Relaxed structures: amorphous SiO2/HfO2 with an oxide layer of 50% Tc and 50% Ti

Each slab has the added oxide between SiO2 below and HfO2 above. Learned potentials melted, quenched and relaxed it. DFT then relaxed only its middle, for up to 12 steps.

A slab (Hf24O118Si24Tc4Ti4), relaxed in r2SCAN:
174
Lattice="10.5 0 0 0 10.5 0 0 0 31" pbc="T T F"
O 3.967 4.629 5.375
O 3.258 1.998 5.611
O 1.226 3.705 5.667
O 4.621 7.228 5.708
Si 2.859 3.557 5.97
O 6.643 5.344 6.038
Si 5.016 5.669 6.122
O 9.648 1.973 6.439
O 9.304 4.615 6.418
O 6.356 9.007 6.373
O 3.869 9.921 6.427
O 8.404 7.239 6.476
Si 10.417 3.417 6.649
Si 4.815 8.59 6.642
O 8.76 9.915 6.6
Si 8.084 5.656 6.803
Si 3.644 0.997 6.857
Si 7.81 8.662 7.005
Si 8.967 0.831 7.388
O 5.014 1.647 7.446
O 2.965 3.715 7.582
O 4.716 5.544 7.7
O 7.546 1.38 7.946
O 2.458 1.23 8
O 0.539 3.223 8.168
O 4.599 8.04 8.172
O 8.011 5.58 8.432
O 2.336 6.853 8.356
Si 2.073 2.758 8.534
Si 6.07 1.26 8.593
Si 3.93 6.607 8.598
O 7.625 8.585 8.638
O 9.85 0.458 8.682
O 5.637 10.237 8.961
O 10.43 6.488 9.156
O 0.984 8.976 9.247
Si 1.232 7.395 9.41
O 5.837 2.341 9.74
Si 9.075 5.708 9.672
Si 6.553 9.082 9.748
Si 0.125 10.209 9.899
O 2.525 3.144 10.017
O 4.103 6.139 10.118
O 9.282 4.209 10.31
O 6.05 7.69 10.409
O 6.338 4.906 10.542
O 1.058 0.788 10.707
Si 5.519 6.26 10.875
O 8.607 6.598 10.943
O 1.792 7.309 10.918
Si 6.022 3.357 10.955
O 7.143 9.852 11.047
O 9.662 9.702 11.111
Si 2.957 3.516 11.529
O 7.362 2.84 11.712
O 4.58 3.397 11.743
Si 8.857 3.52 11.743
O 2.399 4.979 11.912
O 4.026 8.951 12.045
Si 0.86 1.545 12.146
O 9.991 2.416 12.097
Si 8.371 9.641 12.103
Si 1.845 6.449 12.261
O 2.184 2.434 12.442
O 5.258 6.288 12.462
Ti 9.067 6.481 12.716
O 8.728 4.663 12.878
O 0.348 6.387 12.851
O 8.421 8.255 12.953
O 8.173 0.26 13.284
O 0.823 0.52 13.399
O 2.67 7.282 13.41
Tc 4.059 8.644 13.674
Si 4.962 5.732 13.958
O 5.541 9.485 14.063
O 3.592 4.962 14.269
O 6.216 4.89 14.492
O 2.889 9.735 14.493
O 4.781 7.206 14.736
Si 1.27 10.248 14.739
O 8.78 6.462 14.764
O 0.35 8.93 14.841
Hf 7.256 0.103 15.018
O 5.35 0.902 15.536
Ti 7.558 5.349 15.636
Ti 9.421 8.025 15.555
O 3.168 2.705 15.716
Ti 2.768 5.746 15.788
O 7.96 9.028 15.857
O 1.367 0.568 16.089
O 8.04 1.288 16.371
O 1.248 5.029 16.357
Tc 4.305 1.842 16.591
O 8.298 4.117 16.699
O 2.689 7.383 16.784
O 3.906 5.134 17.015
O 6.91 6.228 17.018
O 10.091 7.38 17.051
O 0.208 2.61 17.266
O 5.302 2.921 17.385
O 3.459 0.861 17.773
Hf 8.743 2.449 17.759
Hf 1.311 1.028 18.092
Hf 0.936 4.307 18.192
Hf 1.207 7.836 18.158
O 0.788 9.688 18.346
Hf 3.838 6.482 18.462
Hf 7.712 5.351 18.696
O 9.633 4.709 18.835
O 8.5 9.477 18.875
O 7.252 3.343 19.042
O 2.014 5.862 18.989
O 2.092 2.847 19.174
O 3.08 8.227 19.237
O 9.83 1.447 19.262
O 5.413 5.949 19.513
O 7.716 7.177 19.494
O 10.321 7.447 19.741
Tc 9.041 8.531 20.143
O 6.095 1.305 20.16
O 2.357 0.374 20.261
O 6.119 9.137 20.363
Hf 6.48 3.367 20.911
Hf 2.71 2.127 20.981
O 7.233 5.147 21
O 9.972 9.78 20.982
Hf 6.316 6.948 21.109
Hf 2.939 9.016 21.096
Tc 6.164 0.051 21.331
Hf 9.671 1.335 21.256
O 4.533 2.963 21.532
O 0.875 2.452 21.645
O 8.151 2.618 21.649
O 4.529 7.783 21.679
O 8.054 8.018 21.676
O 1.351 8.248 21.68
O 7.851 0.103 21.798
O 4.51 10.47 21.945
O 2.809 1.369 23.327
O 6.306 1.371 23.326
O 9.805 1.369 23.322
O 2.809 6.619 23.326
O 6.302 6.62 23.327
O 9.807 6.618 23.323
O 2.81 3.896 23.518
O 6.304 3.897 23.52
O 9.809 3.894 23.518
O 2.81 9.146 23.519
O 6.305 9.148 23.517
O 9.807 9.146 23.518
Hf 1.059 2.78 23.806
Hf 4.557 2.779 23.81
Hf 8.056 2.78 23.807
Hf 1.057 8.031 23.804
Hf 4.558 8.029 23.808
Hf 8.056 8.031 23.807
Hf 2.81 0.115 24.91
Hf 6.308 0.117 24.909
Hf 9.808 0.118 24.907
Hf 2.809 5.366 24.909
Hf 6.306 5.365 24.911
Hf 9.809 5.366 24.906
O 1.054 1.411 25.28
O 4.561 1.41 25.285
O 8.059 1.41 25.282
O 1.06 4.218 25.333
O 4.556 4.215 25.341
O 8.057 4.216 25.333
O 1.055 6.66 25.276
O 4.557 6.659 25.284
O 8.059 6.657 25.277
O 1.06 9.47 25.331
O 4.558 9.467 25.337
O 8.056 9.468 25.333

A slab (Hf24O118Si24Tc4Ti4), relaxed in r2SCAN:
174
Lattice="10.5 0 0 0 10.5 0 0 0 31" pbc="T T F"
O 2.502 4.258 5.267
O 5.231 5.897 5.489
O 10.445 3.09 5.685
Si 3.899 4.96 5.916
O 7.493 2.953 6.111
O 7.966 6.501 6.146
O 4.702 3.563 6.244
Si 1.437 3.488 6.28
Si 9.06 3.06 6.626
Si 6.396 6.218 6.633
O 0.376 6.528 6.658
O 2.119 2.193 6.944
O 3.147 6.063 6.889
Si 6.14 3.351 6.993
Si 9.309 6.097 7.029
O 9.16 4.525 7.27
O 5.918 7.503 7.489
O 1.319 4.409 7.64
O 6.425 4.864 7.57
Si 1.668 5.991 7.579
O 9.197 1.808 7.659
O 5.834 2.175 8.063
O 5.696 10.062 8.227
O 3.481 0.656 8.309
Si 2.323 1.757 8.496
O 9.209 6.753 8.477
Si 6.169 8.598 8.648
Si 5.029 0.92 8.727
O 7.749 8.847 8.839
O 0.892 1.212 9.018
Si 9.854 1.72 9.141
O 1.892 6.64 9.059
Si 8.542 7.661 9.587
O 2.867 2.633 9.766
O 9.586 3.097 9.971
O 7.478 6.514 10.033
O 9.212 0.529 10.061
O 5.494 8.228 10.055
O 4.99 1.234 10.325
Si 1.607 6.085 10.556
O 0.206 5.298 10.687
O 9.428 8.433 10.708
Si 3.677 1.901 11.021
O 2.902 5.21 10.965
Si 9.674 4.155 11.195
O 5.593 4.954 11.287
Si 9.476 9.989 11.283
Si 6.994 5.771 11.366
O 1.535 7.349 11.562
O 2.831 0.701 11.721
O 8.252 4.789 11.706
Si 5.584 8.203 11.667
Si 4.104 4.691 11.897
O 4.104 7.741 12.01
O 0.397 10.279 12.015
O 3.931 3.094 12.081
O 6.652 7.1 12.268
O 5.824 9.654 12.288
O 8.333 10.15 12.414
O 10.314 3.455 12.519
Si 2.678 7.628 12.664
Si 6.884 0.264 12.847
O 6.6 1.769 12.784
Si 1.812 10.488 12.762
O 4.023 5.522 13.352
O 2.305 9.036 13.35
O 2.784 6.261 13.643
O 1.812 0.895 14.107
Si 10.111 3.234 14.096
O 9.394 1.86 14.438
O 5.714 7.738 14.633
O 6.614 10.385 14.586
O 9.119 4.468 14.655
O 0.988 3.431 14.946
O 9.109 9.731 15.328
O 6.526 5.229 15.534
O 8.538 7.027 15.521
Ti 1.722 1.886 15.602
O 3.9 4.21 15.55
Tc 5.81 9.12 15.551
Tc 8.161 5.432 15.817
Tc 9.126 0.723 15.997
O 4.131 9.474 16.108
O 0.383 1.158 16.527
O 7.694 1.96 16.534
O 3.118 1.912 16.88
O 4.102 6.693 16.884
Tc 3.985 4.938 17.036
O 6.663 8.799 16.964
O 8.527 5.066 17.477
O 1.533 7.553 17.547
Hf 3.268 8.477 17.694
O 8.746 0.278 17.936
O 5.345 4.349 17.894
O 2.476 4.545 17.875
O 9.36 8.289 17.984
Ti 7.781 1.869 18.33
Si 0.181 7.527 18.405
O 2.368 10.139 18.371
O 5.191 0.555 18.474
Ti 3.482 1.288 18.506
O 9.232 2.814 18.693
O 10.389 6.127 19.158
O 4.114 8.247 19.499
Hf 8.96 9.565 19.547
Hf 9.01 4.599 19.605
O 1.973 1.946 19.716
O 6.951 3.168 19.683
O 4.118 3.008 19.802
O 7.162 5.642 19.848
O 0.479 8.441 19.811
O 4.009 5.555 19.866
O 7.2 8.527 19.857
Hf 2.335 4.28 19.987
O 7.53 0.586 20.074
Ti 5.599 4.606 20.241
Hf 5.643 9.927 20.185
O 0.366 3.966 20.273
O 3.694 0.121 20.407
Hf 1.736 10.071 20.434
O 10.317 0.406 20.469
O 1.992 6.056 21.161
Hf 0.425 2.183 21.294
Hf 3.85 7.142 21.273
Hf 7.32 7.121 21.334
Hf 7.154 2.105 21.401
O 9.086 5.899 21.434
Hf 0.229 7.049 21.41
Hf 3.705 1.825 21.485
O 5.563 6.022 21.647
O 5.591 0.844 21.679
O 9 2.975 21.727
O 9.09 8.495 21.701
O 5.602 3.439 21.833
O 2.117 8.555 21.788
O 5.483 8.554 21.801
O 2.259 3.391 21.865
O 1.919 0.845 21.997
O 0.317 2.17 23.48
O 3.814 2.17 23.48
O 7.316 2.173 23.479
O 0.318 7.421 23.481
O 3.815 7.421 23.483
O 7.319 7.422 23.482
O 0.322 4.698 23.676
O 3.821 4.697 23.676
O 7.322 4.699 23.674
O 0.321 9.946 23.675
O 3.82 9.946 23.676
O 7.321 9.948 23.673
Hf 2.071 3.582 23.966
Hf 5.571 3.584 23.963
Hf 9.071 3.584 23.963
Hf 2.07 8.833 23.967
Hf 5.57 8.834 23.965
Hf 9.07 8.834 23.966
Hf 0.321 0.919 25.064
Hf 3.821 0.919 25.064
Hf 7.322 0.92 25.062
Hf 0.323 6.169 25.066
Hf 3.823 6.167 25.066
Hf 7.322 6.168 25.065
O 2.067 2.212 25.439
O 5.568 2.213 25.435
O 9.068 2.213 25.435
O 2.068 7.462 25.441
O 5.568 7.463 25.437
O 9.07 7.463 25.439
O 2.074 5.021 25.491
O 5.573 5.022 25.489
O 9.072 5.022 25.489
O 2.071 10.271 25.49
O 5.572 10.272 25.489
O 9.071 10.272 25.489

A slab (Hf24O118Si24Tc4Ti4), relaxed in r2SCAN:
174
Lattice="10.5 0 0 0 10.5 0 0 0 31" pbc="T T F"
O 4.016 4.548 5.476
O 9.2 5.596 5.548
O 1.372 5.433 5.596
O 5.059 8.904 5.557
O 6.581 5.103 5.682
O 3.246 7.139 5.656
O 7.426 7.683 5.722
O 5.934 2.507 5.84
O 7.062 10.428 5.794
O 8.515 2.015 5.943
O 2.529 9.743 5.934
O 0.161 3.307 6.116
Si 5.436 4.038 6.148
Si 2.9 5.617 6.064
Si 7.759 6.128 6.131
O 0.315 0.647 6.246
Si 3.629 8.592 6.228
Si 6.535 8.962 6.223
Si 0.003 4.905 6.269
Si 7.073 1.446 6.374
Si 9.963 1.967 6.646
Si 1.467 10.311 7.019
O 2.956 5.472 7.689
O 7.894 6.068 7.742
O 0.84 8.974 7.738
O 5.168 4.098 7.763
O 10.377 5.223 7.868
O 3.792 8.636 7.864
O 6.391 8.9 7.862
O 7.075 1.338 7.992
O 2.117 0.875 8.093
O 5.305 6.587 8.223
O 9.82 1.981 8.266
Si 4.356 5.309 8.487
O 4.625 1.343 8.572
Si 5.158 8.145 8.605
Si 9.157 5.873 8.721
O 9.597 7.401 9.13
Si 10.403 8.814 9.109
Si 6.079 1.499 9.229
Si 3.193 1.076 9.315
O 9.414 10.138 9.309
Si 9.575 1.257 9.686
O 6.299 3.004 9.761
O 8.663 4.758 9.786
O 4.377 5.135 10.081
O 5.22 8.255 10.17
O 3.147 10.221 10.207
O 6.28 0.417 10.43
O 3.091 2.274 10.449
Si 7.639 3.66 10.404
O 0.93 8.759 10.357
O 8.535 2.259 10.512
O 0.286 1.188 10.781
Si 2.194 9.321 11.168
O 6.823 4.586 11.498
Si 5.236 5.035 11.479
O 10.008 6.525 11.712
Si 4.713 7.993 11.675
O 3.098 8.106 11.727
Si 5.878 0.241 12.005
Si 3.677 2.495 11.979
O 5.166 6.519 12.158
Si 0.307 0.613 12.298
O 4.742 1.329 12.318
O 4.385 3.915 12.256
O 5.364 9.266 12.434
O 1.652 10.226 12.41
O 9.557 10.075 12.611
O 7.205 0.504 12.914
O 2.521 2.422 13.084
O 0.716 4.347 13.052
Tc 10.35 5.969 13.267
O 0.095 1.776 13.392
O 7.701 8.364 13.639
Si 1.176 2.946 13.79
Tc 8.316 9.848 13.943
O 0.825 7.103 14.044
O 8.921 5.798 14.112
O 6.582 2.813 15.067
O 9.439 9.666 15.223
O 7.129 0.055 15.338
O 1.254 3.187 15.351
Tc 7.185 1.689 16.149
O 5.479 7.11 16.279
O 8.829 2.071 16.496
O 0.622 0.818 16.74
Ti 0.276 2.798 16.887
O 9.863 4.379 17.132
O 10.243 7.723 17.106
Ti 10.267 9.544 17.289
O 6.236 1.718 17.514
O 7.667 6.378 17.674
Tc 5.995 6.716 17.823
O 4.113 0.021 18.028
Ti 10.083 6.061 17.971
Hf 2.321 0.802 18.069
O 8.784 9.908 18.137
O 1.507 2.768 18.209
O 5.098 5.286 18.255
O 1.176 5.664 18.541
O 1.258 9.653 18.453
O 5.68 8.165 18.786
O 9.399 6.036 19.737
Hf 4.679 9.827 19.878
O 6.591 0.229 20.028
O 2.747 0.66 20.038
O 3.326 3.244 19.98
O 6.612 3.247 20.003
O 10.046 3.514 20.132
Hf 1.579 4.35 20.064
O 10.129 0.612 20.174
O 3.216 5.724 20.201
O 10.086 8.546 20.219
O 3.043 8.632 20.178
Hf 8.471 9.851 20.234
O 6.593 5.865 20.255
Hf 4.914 4.485 20.428
Hf 8.248 4.426 20.489
Hf 1.268 9.621 20.598
O 5.105 8.172 21.427
O 7.932 8.179 21.374
Hf 6.571 1.748 21.521
Hf 10.038 6.997 21.526
Hf 3.152 1.912 21.618
Hf 10.126 1.99 21.608
Hf 3.175 7.143 21.554
O 1.428 2.982 21.706
O 1.096 5.623 21.727
Ti 6.519 7.058 21.698
O 4.73 0.43 21.814
O 8.28 2.937 21.885
O 4.921 2.994 21.896
O 1.334 8.107 21.948
O 8.314 0.429 22.005
O 1.334 0.465 22.125
O 4.852 5.715 22.102
O 8.407 5.669 22.089
O 3.067 1.58 23.693
O 6.57 1.578 23.691
O 10.066 1.579 23.695
O 3.068 6.827 23.681
O 6.57 6.829 23.68
O 10.068 6.827 23.68
O 3.068 4.299 23.88
O 6.566 4.3 23.881
O 10.067 4.3 23.882
O 3.068 9.553 23.885
O 6.567 9.552 23.884
O 10.068 9.552 23.886
Hf 1.318 0.167 24.177
Hf 4.819 0.165 24.175
Hf 8.318 0.166 24.176
Hf 1.318 5.414 24.162
Hf 4.817 5.413 24.164
Hf 8.316 5.414 24.163
Hf 3.067 2.83 25.275
Hf 6.567 2.828 25.274
Hf 10.066 2.832 25.276
Hf 3.067 8.075 25.267
Hf 6.567 8.075 25.267
Hf 10.067 8.074 25.267
O 4.822 1.531 25.649
O 1.317 6.779 25.637
O 4.819 6.779 25.637
O 8.32 6.78 25.637
O 1.319 1.533 25.652
O 8.316 1.533 25.651
O 1.318 3.975 25.692
O 4.816 3.973 25.695
O 8.315 3.975 25.693
O 1.318 9.219 25.696
O 4.816 9.219 25.697
O 8.315 9.22 25.696

A slab (Hf24O118Si24Tc4Ti4), relaxed in r2SCAN:
174
Lattice="10.5 0 0 0 10.5 0 0 0 31" pbc="T T F"
O 6.726 3.791 5.316
O 4.233 2.712 5.386
O 1.91 1.123 5.776
O 9.252 4.657 5.812
Si 5.255 3.833 6.001
O 4.84 5.424 5.98
O 0.233 6.815 6.129
O 0.331 9.541 6.151
Si 3.357 1.663 6.303
Si 7.985 3.82 6.344
O 4.16 0.255 6.53
O 8.543 8.26 6.605
O 8.288 2.269 6.663
Si 10.364 5.351 6.768
Si 10.164 8.204 6.764
Si 1.011 0.326 6.877
O 1.026 4.237 6.911
O 6.202 9.382 7.004
O 4.175 7.852 7.136
Si 4.406 6.244 7.346
Si 4.647 9.438 7.383
O 10.489 1.35 7.583
O 2.946 2.609 7.583
O 5.408 3.419 7.598
O 7.623 4.59 7.734
O 3.037 5.492 7.737
Si 7.622 9.087 7.658
Si 8.918 1.454 7.901
Si 2.288 4.052 7.912
O 8.337 10.475 7.995
O 1.908 10.267 8.101
O 9.9 5.67 8.3
O 10.433 8.205 8.379
Si 6.268 4.406 8.588
O 5.475 5.844 8.555
O 4.267 9.809 8.925
O 7.386 8.302 9.043
O 8.599 2.178 9.299
Si 10.288 6.881 9.306
O 1.773 3.882 9.4
Si 2.752 10 9.498
O 6.592 3.77 10.031
O 1.208 6.455 9.96
O 2.474 0.739 10.51
Si 7.59 2.566 10.501
Si 1.24 4.934 10.471
O 9.265 7.248 10.486
O 2.505 8.707 10.478
Si 7.848 8.014 10.571
O 6.694 1.276 10.845
O 10.214 4.604 10.917
O 0.326 2.106 11.172
O 7.985 9.469 11.31
O 6.892 7 11.427
O 5.402 9.476 11.549
Si 1.578 1.255 11.749
O 2.218 4.694 11.699
Si 6.721 10.423 11.706
O 8.432 2.986 11.842
Si 10.014 3.32 11.876
Si 2.597 8.267 12.046
O 3.423 6.914 12.424
O 1.087 7.993 12.624
O 0.822 0.156 12.676
O 2.488 2.243 12.688
Si 2.004 3.762 12.996
Si 6.599 6.623 12.976
O 3.286 9.42 12.975
O 5.411 5.524 13.169
O 6.469 0.234 13.303
O 0.368 3.655 13.258
Ti 5.118 9.47 13.387
Si 3.895 5.925 13.624
Ti 0.388 9.249 13.701
O 7.926 6.211 13.825
O 6.165 7.99 13.799
O 9.194 8.719 13.911
O 2.976 4.595 13.991
Ti 8.305 7.539 15.035
O 3.912 6.694 15.065
O 1.687 8.8 15.18
O 10.418 0.177 15.37
O 3.314 1.8 15.398
O 4.415 9.693 15.437
O 6.006 1.946 15.869
O 9.638 7.049 16.039
O 4.376 4.196 16.326
Tc 2.964 9.27 16.275
O 8.071 9.548 16.25
Tc 4.5 2.439 16.404
O 6.873 6.841 16.489
Ti 3.635 5.946 16.734
Tc 9.532 10.284 16.787
O 1.929 5.718 17.125
O 2.433 0.04 17.206
O 3.181 7.961 17.362
O 9.337 1.178 17.736
Hf 0.322 6.721 17.725
O 10.412 9.065 17.671
O 4.214 1.909 18.036
O 4.828 6.044 18.111
Tc 6.587 7.384 18.134
O 5.635 8.746 18.097
O 9.781 5.324 18.377
O 8.163 7.961 18.507
O 0.787 7.409 19.587
O 6.454 6.512 19.779
O 5.853 3.37 19.922
O 8.371 10.371 19.901
O 5.568 0.149 19.968
O 0.474 3.161 19.987
O 8.474 3.25 19.986
O 0.437 10.418 20.038
Hf 4.735 5.149 20.122
Hf 4.581 1.791 20.216
Hf 9.55 1.526 20.349
O 3.35 3.65 20.315
Hf 9.651 4.861 20.328
Hf 9.606 8.76 20.281
O 8.998 6.81 20.528
O 3.246 6.207 20.669
O 2.877 1.396 21.251
Hf 1.769 7.125 21.43
O 2.846 8.771 21.425
Hf 1.749 3.224 21.45
Hf 6.844 10.284 21.457
Hf 7.101 3.313 21.553
Hf 1.713 10.308 21.581
Hf 7.276 6.936 21.677
O 8.144 1.533 21.806
O 0.693 5.113 21.788
O 8.235 8.748 21.768
O 8.231 4.972 21.865
O 5.66 5.163 21.932
O 0.378 1.635 22.019
O 5.59 1.734 22.007
O 5.819 8.529 22.01
O 0.312 8.651 21.99
O 1.569 3.379 23.649
O 6.819 3.382 23.648
O 1.565 10.37 23.647
O 6.814 10.375 23.645
O 1.566 6.87 23.651
O 6.818 6.872 23.651
O 4.291 3.372 23.849
O 9.54 3.373 23.843
O 4.289 6.87 23.85
O 9.539 6.872 23.846
O 4.286 10.368 23.843
O 9.538 10.373 23.837
Hf 0.152 1.623 24.129
Hf 5.4 1.62 24.131
Hf 0.155 5.123 24.133
Hf 5.405 5.122 24.137
Hf 0.151 8.622 24.13
Hf 5.401 8.62 24.133
Hf 2.816 3.369 25.236
Hf 8.067 3.371 25.233
Hf 2.815 6.867 25.238
Hf 8.067 6.872 25.236
Hf 2.814 10.366 25.234
Hf 8.066 10.372 25.229
O 1.518 1.623 25.603
O 6.769 1.626 25.602
O 1.522 5.122 25.611
O 6.773 5.125 25.612
O 1.518 8.619 25.606
O 6.77 8.627 25.604
O 3.959 1.614 25.656
O 9.211 1.62 25.654
O 3.964 5.118 25.663
O 9.214 5.12 25.656
O 3.96 8.619 25.661
O 9.211 8.625 25.655

A slab (Hf24O118Si24Tc4Ti4), relaxed in r2SCAN:
174
Lattice="10.5 0 0 0 10.5 0 0 0 31" pbc="T T F"
O 2.177 1.953 5.214
O 4.917 3.121 5.476
O 10.025 1.533 5.632
O 7.594 2.522 5.728
O 1.139 9.95 5.734
O 7.888 10.375 5.861
Si 1.027 1.058 5.992
Si 3.613 2.255 5.987
O 4.228 0.771 6.16
Si 8.544 1.323 6.276
Si 6.32 3.353 6.313
O 6.665 4.953 6.32
O 7.317 7.693 6.258
O 0.892 7.412 6.472
O 9.104 5.886 6.593
O 3.289 8.769 6.612
O 0.946 4.78 6.814
Si 1.653 8.799 6.781
Si 7.544 6.204 6.9
Si 7.343 9.203 6.861
Si 0.102 6.146 7.122
Si 4.272 9.977 7.13
O 3.107 3.1 7.287
O 5.803 9.532 7.252
O 1.308 1.248 7.597
O 6.145 2.661 7.791
Si 2.081 4.221 7.822
O 8.712 1.345 7.921
O 8.376 9.32 8.141
O 3.034 5.487 8.177
O 1.35 9.315 8.322
O 3.615 0.023 8.515
O 7.179 6.339 8.479
Si 2.012 0.276 8.709
O 10.498 6.438 8.702
Si 8.544 0.18 9.045
O 5.385 4.641 9
O 1.257 3.724 9.142
Si 5.733 3.094 9.248
Si 6.087 5.968 9.568
Si 3.402 5.991 9.717
O 4.784 6.892 9.783
O 4.424 2.459 9.931
O 9.13 4.182 9.927
O 7.225 0.018 10.065
O 2.228 7.034 10.097
O 1.719 0.787 10.18
O 6.991 2.977 10.248
Si 0.632 6.792 10.199
O 9.494 0.5 10.339
Si 0.191 4.014 10.334
Si 7.858 4.165 10.926
O 3.516 4.779 10.852
O 6.896 5.518 10.897
O 0.525 5.412 11.069
O 10.427 7.969 11.055
O 0.274 2.761 11.335
Si 3.954 3.26 11.285
O 3.48 9.386 11.285
Si 8.194 0.237 11.387
Si 1.416 1.633 11.5
O 2.747 2.446 11.943
O 5.871 8.368 12.212
O 7.486 1.366 12.287
O 5.234 3.117 12.293
O 8.706 9.561 12.343
O 8.403 7.023 12.38
Si 9.563 8.177 12.442
O 8.18 4.154 12.517
Tc 4.539 9.339 12.59
O 0.999 0.687 12.744
O 5.078 0.564 12.973
Si 6.089 1.879 12.959
Ti 7.628 5.747 13.333
O 10.33 8.047 13.847
O 2.993 4.888 13.859
O 3.739 8.635 13.905
O 5.81 5.873 14.097
Si 1 1.11 14.306
O 0.333 5.469 14.322
O 6.457 2.349 14.422
O 1.128 2.762 14.358
Tc 1.645 4.453 14.757
O 8.314 6.234 14.899
O 2.349 0.48 14.986
O 10.16 0.673 15.042
Ti 9.762 7.257 15.552
O 6.024 8.207 15.618
Tc 5.621 6.599 15.721
O 7.214 0.085 16.141
Ti 6.618 1.788 16.148
O 4.034 6.486 16.279
O 1.967 4.747 16.377
O 9.284 8.74 16.403
Hf 9.111 0.191 16.614
O 8.269 2.409 16.635
O 5.066 2.526 16.735
Tc 2.72 0.52 16.818
O 4.281 10.321 16.769
O 1.938 2.131 16.862
O 6.577 5.866 16.989
O 10.378 6.368 16.989
O 1.627 9.863 17.344
O 10.329 3.749 18.09
O 9.883 1.075 18.352
O 6.742 1.561 18.61
Hf 8.593 2.776 18.598
O 3.392 4.032 18.57
O 3.149 1.239 18.712
Hf 4.896 2.638 18.682
Hf 1.581 3.057 18.707
Hf 10.169 5.785 18.911
Hf 6.792 5.915 19.14
O 8.473 7.205 19.124
O 1.601 7.334 19.117
O 8.432 4.694 19.247
Hf 3.069 5.968 19.163
O 4.931 7 19.154
O 5.903 4.201 19.279
O 1.379 4.884 19.629
O 4.93 9.914 19.861
O 8.437 9.953 19.864
O 1.577 10.088 20.065
Hf 6.718 0.428 20.366
Hf 10.21 0.473 20.355
O 1.163 2.161 20.425
Ti 3.334 0.264 20.474
O 8.54 2.004 20.512
O 4.874 1.814 20.604
Hf 5 8.035 20.941
Hf 8.509 8.079 20.925
O 10.191 6.524 21.03
Hf 1.428 8.135 20.96
O 3.263 6.382 21.088
O 6.702 6.455 21.099
O 3.262 9 21.392
O 6.705 9.025 21.359
O 10.209 9.116 21.36
O 3.21 3.73 22.046
O 6.704 3.76 22.073
O 10.187 3.8 22.074
O 3.071 1.121 22.194
O 6.75 1.216 22.262
O 10.198 1.234 22.283
Hf 1.422 2.799 22.443
Hf 4.969 2.796 22.476
Hf 8.464 2.802 22.49
O 1.438 7.214 22.865
O 4.939 7.213 22.86
O 8.452 7.21 22.864
Hf 3.209 5.68 23.062
Hf 6.714 5.678 23.062
Hf 10.209 5.676 23.064
O 1.442 9.784 23.542
O 4.948 9.786 23.53
O 8.443 9.78 23.545
O 1.458 4.691 23.561
O 4.959 4.694 23.559
O 8.458 4.687 23.569
Hf 3.19 0.386 24.079
Hf 6.691 0.385 24.09
Hf 10.188 0.383 24.089
O 1.448 1.721 24.244
O 4.947 1.721 24.246
O 8.449 1.717 24.262
Hf 1.445 8.117 24.671
Hf 4.946 8.121 24.665
Hf 8.448 8.113 24.672
O 3.199 6.866 24.803
O 6.699 6.868 24.8
O 10.199 6.862 24.809
O 3.201 9.307 25.382
O 6.688 9.306 25.391
O 10.194 9.303 25.39
